Relaxed structures: P63mc ZnO(11-20) on Pm-3m SrMnO3(100)

1 cell of ZnO(11-20) on 1 of SrMnO3(100), with [1-100] along [011]; the film is strained by +3.0% and −4.3% in the plane and +1.1% along its normal. The learned potential PET-MAD placed the film on the substrate, for up to three pairs of terminations. DFT then relaxed up to 6 Å on each side of the interface, with the rest of the substrate held and the rest of the film rigid, and the same atoms of each slab alone.

The interface (12 Mn, 64 O, 12 Sr and 28 Zn atoms), relaxed in r2SCAN+rVV10:
116
Lattice="5.358 0 0 0 5.358 0 0 0 57.6" pbc="T T F"
O 2.679 2.677 6.899
O 0.002 5.356 6.899
Sr 2.681 0.001 7.034
Sr 0.004 2.681 7.033
O 1.341 1.337 8.808
O 4.02 1.339 8.807
Mn 2.68 2.678 8.771
O 1.339 4.015 8.808
O 4.018 4.019 8.807
Mn 0.001 5.357 8.771
Sr 2.678 0.001 10.718
O 5.357 0 10.699
O 2.679 2.679 10.699
Sr 5.357 2.68 10.717
Mn 0 0 12.602
O 1.339 1.339 12.602
O 4.019 1.339 12.602
Mn 2.679 2.679 12.602
O 1.339 4.019 12.602
O 4.019 4.019 12.602
O 0 0 14.496
Sr 2.679 0 14.496
Sr 0 2.679 14.496
O 2.679 2.679 14.496
Mn 0 0 16.39
O 1.339 1.339 16.39
O 4.019 1.339 16.39
Mn 2.679 2.679 16.39
O 1.339 4.019 16.39
O 4.019 4.019 16.39
O 0 0 18.285
Sr 2.679 0 18.285
Sr 0 2.679 18.285
O 2.679 2.679 18.285
Mn 0 0 20.179
O 1.339 1.339 20.179
O 4.019 1.339 20.179
Mn 2.679 2.679 20.179
O 1.339 4.019 20.179
O 4.019 4.019 20.179
O 0 0 22.074
Sr 2.679 0 22.074
Sr 0 2.679 22.074
O 2.679 2.679 22.074
O 4.032 1.352 23.91
O 4.005 4.031 23.91
Mn 5.34 0.002 23.975
O 1.345 1.332 24.019
Mn 2.698 2.681 23.975
O 1.335 4.011 24.019
Sr 2.662 0.032 25.818
Sr 0.019 2.711 25.817
O 2.844 2.65 25.873
O 5.195 5.329 25.873
O 1.133 1.452 27.599
O 1.547 4.131 27.598
Mn 2.684 2.677 27.787
Mn 5.355 5.356 27.787
O 3.756 0.977 28.013
O 4.282 3.656 28.013
Zn 2.359 0.434 29.392
Zn 0.323 3.113 29.392
O 2.236 2.524 29.599
O 0.447 5.203 29.599
Zn 4.91 0.58 31.146
O 4.949 2.534 31.11
Zn 3.132 3.259 31.146
O 3.092 5.213 31.111
Zn 2.242 0.568 32.733
Zn 0.442 3.247 32.732
O 2.272 2.536 32.753
O 0.412 5.215 32.754
Zn 4.925 0.567 34.377
O 4.949 2.538 34.362
Zn 3.115 3.246 34.376
O 3.091 5.218 34.364
Zn 2.251 0.556 35.998
O 2.267 2.537 35.996
Zn 0.425 3.236 35.997
O 0.415 5.215 35.998
Zn 4.93 0.556 37.631
O 4.946 2.537 37.63
Zn 3.104 3.236 37.63
O 3.094 5.215 37.632
Zn 2.251 0.556 39.265
O 2.267 2.537 39.264
Zn 0.425 3.236 39.264
O 0.415 5.215 39.266
Zn 4.93 0.556 40.899
O 4.946 2.537 40.898
Zn 3.104 3.236 40.898
O 3.094 5.215 40.9
Zn 2.251 0.556 42.533
O 2.267 2.537 42.531
Zn 0.425 3.236 42.532
O 0.415 5.215 42.533
Zn 4.93 0.556 44.166
O 4.946 2.537 44.165
Zn 3.104 3.236 44.166
O 3.094 5.215 44.167
Zn 2.251 0.556 45.8
O 2.267 2.537 45.799
Zn 0.425 3.236 45.799
O 0.415 5.215 45.801
Zn 4.911 0.571 47.408
O 4.964 2.546 47.44
Zn 3.126 3.25 47.407
O 3.074 5.224 47.441
Zn 2.199 0.565 49.098
O 2.298 2.534 49.055
Zn 0.479 3.244 49.098
O 0.381 5.214 49.056
Zn 4.697 0.728 50.456
Zn 3.341 3.407 50.454
O 4.984 2.542 50.692
O 3.053 5.221 50.692

The strained slab of P63mc ZnO(11-20) alone (28 O and 28 Zn atoms), relaxed in r2SCAN+rVV10:
56
Lattice="5.358 0 0 0 5.358 0 0 0 34.56" pbc="T T F"
O 2.305 2.528 6.672
O 0.374 5.207 6.673
Zn 2.018 0.714 6.909
Zn 0.661 3.393 6.91
Zn 4.877 0.55 8.267
O 4.978 2.521 8.31
Zn 3.158 3.229 8.267
O 3.058 5.2 8.31
O 2.285 2.533 9.923
O 0.393 5.212 9.925
Zn 2.229 0.558 9.958
Zn 0.448 3.237 9.957
Zn 4.925 0.548 11.562
O 4.948 2.524 11.567
Zn 3.109 3.227 11.561
O 3.089 5.202 11.568
Zn 2.249 0.549 13.193
O 2.265 2.529 13.192
Zn 0.424 3.228 13.192
O 0.413 5.207 13.194
Zn 4.928 0.549 14.827
O 4.944 2.529 14.826
Zn 3.103 3.228 14.826
O 3.092 5.207 14.828
Zn 2.249 0.549 16.461
O 2.265 2.529 16.459
Zn 0.424 3.228 16.46
O 0.413 5.207 16.461
Zn 4.928 0.549 18.095
O 4.944 2.529 18.093
Zn 3.103 3.228 18.093
O 3.092 5.207 18.095
Zn 2.249 0.549 19.728
O 2.265 2.529 19.727
Zn 0.424 3.228 19.727
O 0.413 5.207 19.729
Zn 4.928 0.549 21.362
O 4.944 2.529 21.361
Zn 3.103 3.228 21.361
O 3.092 5.207 21.363
Zn 2.249 0.549 22.996
O 2.265 2.529 22.995
Zn 0.424 3.228 22.995
O 0.413 5.207 22.997
Zn 4.909 0.563 24.603
O 4.962 2.538 24.635
Zn 3.124 3.242 24.603
O 3.072 5.217 24.636
Zn 2.198 0.557 26.293
O 2.297 2.527 26.251
Zn 0.477 3.236 26.294
O 0.379 5.206 26.251
Zn 3.339 3.4 27.649
Zn 4.696 0.721 27.652
O 4.982 2.534 27.888
O 3.052 5.213 27.888

The interface (12 Mn, 64 O, 12 Sr and 28 Zn atoms), relaxed in r2SCAN+rVV10:
116
Lattice="5.358 0 0 0 5.358 0 0 0 57.6" pbc="T T F"
O 1.342 1.335 6.739
O 4.02 1.34 6.74
O 1.341 4.014 6.739
O 4.022 4.018 6.738
Mn 2.681 2.678 6.807
Mn 0.002 5.356 6.807
Sr 2.68 0.001 8.583
Sr 0.002 2.678 8.583
O 2.679 2.678 8.657
O 0.001 5.356 8.657
O 1.342 1.337 10.552
O 4.02 1.339 10.552
Mn 2.679 2.678 10.557
O 1.337 4.015 10.552
O 4.017 4.02 10.553
Mn 0.001 5.356 10.557
O 0 0 12.454
Sr 2.679 0 12.454
Sr 0 2.679 12.454
O 2.679 2.679 12.454
Mn 0 0 14.348
O 1.339 1.339 14.348
O 4.019 1.339 14.348
Mn 2.679 2.679 14.348
O 1.339 4.019 14.348
O 4.019 4.019 14.348
O 0 0 16.242
Sr 2.679 0 16.242
Sr 0 2.679 16.242
O 2.679 2.679 16.242
Mn 0 0 18.137
O 1.339 1.339 18.137
O 4.019 1.339 18.137
Mn 2.679 2.679 18.137
O 1.339 4.019 18.137
O 4.019 4.019 18.137
O 0 0 20.031
Sr 2.679 0 20.031
Sr 0 2.679 20.031
O 2.679 2.679 20.031
Mn 0 0 21.925
O 1.339 1.339 21.925
O 4.019 1.339 21.925
Mn 2.679 2.679 21.925
O 1.339 4.019 21.925
O 4.019 4.019 21.925
Sr 2.678 0 23.792
Sr 0 2.679 23.792
O 2.692 2.679 23.817
O 5.345 5.357 23.817
O 1.331 1.349 25.692
O 4.02 1.34 25.733
Mn 2.681 2.678 25.74
O 1.348 4.027 25.692
O 4.017 4.019 25.733
Mn 5.355 5.357 25.74
Sr 2.642 0.01 27.463
Sr 0.036 2.689 27.463
O 2.641 2.656 27.659
O 0.037 5.335 27.659
Zn 4.938 0.222 29.665
O 4.899 2.158 29.739
Zn 3.098 2.901 29.665
O 3.137 4.837 29.74
Zn 2.271 0.205 31.301
O 2.24 2.175 31.256
Zn 0.406 2.884 31.301
O 0.437 4.854 31.257
Zn 4.936 0.196 32.897
O 4.932 2.166 32.928
Zn 3.099 2.875 32.896
O 3.103 4.845 32.928
Zn 2.25 0.198 34.544
O 2.261 2.169 34.529
Zn 0.427 2.878 34.542
O 0.415 4.849 34.53
Zn 4.928 0.185 36.164
O 4.944 2.165 36.163
Zn 3.103 2.864 36.163
O 3.092 4.844 36.165
Zn 2.249 0.185 37.798
O 2.265 2.165 37.797
Zn 0.424 2.864 37.797
O 0.413 4.844 37.799
Zn 4.928 0.185 39.432
O 4.944 2.165 39.431
Zn 3.103 2.864 39.431
O 3.092 4.844 39.433
Zn 2.249 0.185 41.066
O 2.265 2.165 41.065
Zn 0.424 2.864 41.065
O 0.413 4.844 41.066
Zn 4.928 0.185 42.7
O 4.944 2.165 42.698
Zn 3.103 2.864 42.699
O 3.092 4.844 42.7
Zn 2.249 0.185 44.333
O 2.265 2.165 44.332
Zn 0.424 2.864 44.333
O 0.413 4.844 44.334
Zn 4.928 0.185 45.967
O 4.944 2.165 45.966
Zn 3.103 2.864 45.966
O 3.092 4.844 45.968
Zn 2.23 0.199 47.575
O 2.283 2.175 47.607
Zn 0.445 2.878 47.574
O 0.393 4.853 47.608
O 4.976 2.163 49.222
O 3.058 4.842 49.223
Zn 4.877 0.193 49.265
Zn 3.156 2.872 49.265
Zn 2.017 0.357 50.623
Zn 0.66 3.036 50.621
O 2.304 2.171 50.859
O 0.373 4.85 50.859
